Relaxed point defects in CaIn2Se4 (Fddd)

Each is one defect in a periodic cell, named by the atoms that it adds and removes. Nearby atoms may have rearranged, and its site needn't be the most stable one. Unless it was free, the lattice is the bulk crystal's, which may come from another functional.

In in place of one Ca atom (Ca31In65Se128, charge -1), relaxed in r2SCAN:
224
Lattice="-13.5393 10.694 -10.8828 13.5393 10.694 -10.8828 -13.5393 -10.694 -10.8828" pbc="T T T"
Ca -11.848 8.097 -29.927
Se -13.37 10.734 -29.236
In -8.941 10.693 -28.377
Se -13.562 7.309 -27.204
Se -10.18 8.705 -27.22
Se -10.143 12.676 -27.187
In -11.834 5.359 -26.966
In -19.095 5.348 -26.022
In -5.566 5.35 -26.019
In -11.367 10.688 -26.008
Se -16.657 5.318 -25.234
Se -9.978 5.373 -25.209
Se -6.944 10.663 -25.194
Ca -22.024 2.728 -24.49
Ca -8.456 2.74 -24.487
Ca -15.217 8.03 -24.477
Ca -8.47 8.023 -24.484
Ca -8.483 13.313 -24.484
Se -6.951 5.38 -23.774
Se -9.987 10.647 -23.772
Se -13.799 5.307 -23.743
Se -3.118 10.722 -23.739
In -11.36 5.33 -22.962
In -5.556 10.694 -22.952
In -4.588 16.044 -22.955
In -18.63 5.363 -22.021
In -5.089 5.365 -22.018
In -11.83 10.712 -21.985
Se -13.565 1.999 -21.786
Se -6.746 1.964 -21.76
Se -10.128 3.348 -21.786
Se -16.947 3.383 -21.76
Se -16.903 7.312 -21.774
Se -10.176 7.312 -21.771
Se -3.363 7.315 -21.761
Se -13.558 8.733 -21.798
Se -6.718 8.687 -21.765
Se -0.022 8.732 -21.768
Se -6.804 12.656 -21.766
Se -3.366 14.054 -21.781
Se -3.398 18.026 -21.752
Se -20.285 1.964 -21.745
Se -3.408 3.383 -21.745
In -22.011 0.011 -21.499
In -8.476 0.014 -21.517
In -15.218 5.332 -21.517
In -1.682 5.335 -21.499
In -1.709 10.709 -21.511
In -14.756 0.008 -20.595
In -1.213 -0.002 -20.596
In -8.938 5.339 -20.595
In -7.981 10.645 -20.581
In -2.171 16.037 -20.584
Se -17.186 -0.028 -19.792
Se -3.646 -0.033 -19.797
Se -20.047 5.381 -19.797
Se -6.508 5.375 -19.792
Se -10.392 10.523 -19.791
Se -6.604 16.012 -19.767
Se 0.261 16.074 -19.785
Se -23.862 0.039 -19.738
Se -10.318 0.052 -19.747
Se -13.375 5.295 -19.747
Se 0.169 5.307 -19.738
Se -3.561 10.735 -19.749
Ca -11.848 -2.568 -19.045
Ca -18.616 2.673 -19.047
Ca -11.847 2.674 -19.045
Ca -5.078 2.674 -19.047
Ca 1.692 2.673 -19.045
Ca -11.845 7.915 -19.045
Ca 1.693 7.944 -19.045
Ca -5.081 8.092 -19.042
Ca -5.109 13.367 -19.045
Ca 1.693 13.367 -19.046
Se 3.216 5.307 -18.353
Se -20.047 -0.035 -18.294
Se -6.507 -0.029 -18.298
Se -13.375 0.053 -18.344
Se -10.318 5.294 -18.344
Se -17.186 5.376 -18.298
Se -3.647 5.381 -18.294
Se -13.301 10.521 -18.298
Se -6.604 10.723 -18.324
Se 0.261 10.66 -18.306
Se -3.561 16 -18.343
Se 3.124 16.074 -18.306
In -8.937 0.008 -17.496
In -14.756 5.339 -17.496
In -1.213 5.348 -17.495
In -2.172 10.698 -17.508
In -15.218 0.015 -16.574
In -1.682 0.013 -16.592
In -8.475 5.332 -16.574
In 5.067 5.334 -16.592
In 5.094 10.711 -16.581
In -1.709 16.024 -16.581
In -8.448 10.711 -16.543
Se -20.295 -3.362 -16.339
Se -13.561 -3.386 -16.293
Se -6.719 -3.34 -16.325
Se -16.901 -1.965 -16.316
Se -10.175 -1.965 -16.32
Se -3.361 -1.969 -16.33
Se -16.949 1.964 -16.332
Se -10.129 1.999 -16.304
Se -3.41 1.964 -16.346
Se -13.565 3.348 -16.304
Se -20.284 3.383 -16.346
Se -6.744 3.383 -16.332
Se -0.011 3.365 -16.304
Se -13.517 7.312 -16.319
Se -6.792 7.312 -16.316
Se 0.026 7.335 -16.338
Se 6.746 7.315 -16.33
Se -10.132 8.734 -16.292
Se -3.398 8.709 -16.339
Se 3.408 8.732 -16.322
Se -3.367 12.681 -16.31
Se 3.365 12.662 -16.338
Se -6.804 14.08 -16.325
Se 0.021 14.073 -16.339
Se 6.752 14.054 -16.31
Se -10.134 12.66 -16.191
In -11.829 -5.361 -16.105
In -18.63 -0.018 -16.07
In -5.089 -0.019 -16.073
In -18.605 5.366 -16.073
In -5.063 5.365 -16.07
In -11.864 10.71 -16.105
In 1.68 10.682 -16.083
In -11.36 0.017 -15.128
In -12.333 5.33 -15.128
In 1.214 5.353 -15.126
In -4.588 10.691 -15.137
Se -0.274 0.02 -14.374
Se 3.659 5.328 -14.374
Se 6.503 10.723 -14.352
Se -16.686 -5.369 -14.327
Se -9.986 -5.299 -14.318
Se -13.8 0.04 -14.348
Se -6.951 -0.034 -14.317
Se -9.893 5.307 -14.348
Se -16.742 5.38 -14.318
Se -3.21 5.378 -14.311
Se -7.007 10.716 -14.326
Se -0.176 10.668 -14.327
Ca -15.217 -2.684 -13.611
Ca -8.47 -2.676 -13.607
Ca -8.454 2.607 -13.605
Ca -15.239 2.739 -13.605
Ca -1.672 2.727 -13.602
Ca -15.224 8.023 -13.606
Ca -8.476 8.031 -13.612
Ca -1.685 8.018 -13.601
Ca 5.063 8.01 -13.593
Ca -1.698 13.301 -13.605
Se -6.944 -5.316 -12.897
Se -9.978 -0.026 -12.881
Se -3.147 0.021 -12.882
Se -7.036 5.318 -12.857
Se 6.532 5.326 -12.883
Se -13.716 5.372 -12.881
Se -0.167 5.394 -12.89
Se -3.203 10.661 -12.891
Se 3.645 10.733 -12.86
Se 10.329 10.664 -12.897
Se -13.813 -5.366 -12.835
Se -9.881 10.713 -12.834
In -11.368 -5.342 -12.083
In -5.566 -0.004 -12.072
In -4.598 5.347 -12.069
In -12.326 10.689 -12.083
In 1.206 10.711 -12.08
In -11.834 -0.011 -11.125
In 1.676 5.33 -11.103
In -11.859 5.358 -11.125
In -5.065 10.676 -11.135
In 8.476 10.678 -11.138
Se -0.022 1.966 -11.017
Se 3.407 3.381 -11.018
Se -13.551 -8.712 -10.904
Se -10.142 -7.329 -10.904
Se -10.181 -3.358 -10.87
Se -6.756 -1.985 -10.87
Se -13.52 1.968 -10.871
Se -6.788 1.987 -10.898
Se -10.173 3.379 -10.87
Se -3.35 3.385 -10.884
Se -10.132 7.309 -10.885
Se 3.405 7.308 -10.915
Se -3.436 7.354 -10.883
Se -13.512 8.705 -10.871
Se -6.791 8.725 -10.877
Se 0.022 8.729 -10.889
Se 6.749 8.729 -10.891
In -1.707 0.014 -10.666
In 5.092 5.332 -10.667
In -8.445 5.332 -10.627
In -8.941 -5.346 -9.714
In -7.983 0.004 -9.701
In -2.173 5.396 -9.699
Se -10.415 -0.033 -8.902
Se -3.55 0.029 -8.884
Se -6.593 5.306 -8.866
Se 0.239 5.519 -8.909
Ca -5.075 -2.602 -8.164
Ca -5.046 2.674 -8.163
In 1.688 2.675 -8.161
Ca -5.074 7.949 -8.16
Ca 8.461 7.949 -8.164
Se -6.594 0.041 -7.46
Se -3.55 5.317 -7.442
Se 3.147 5.52 -7.416
In -2.174 -0.05 -6.627
In -7.983 5.343 -6.625
In 5.559 5.396 -6.628
In -1.706 5.331 -5.66
Se -3.435 -2.007 -5.442
Se -3.35 1.961 -5.442
Se -0.019 3.382 -5.309
In -4.598 0 -4.256
Se -0.168 -0.047 -3.436
Ca -1.67 2.62 -2.724
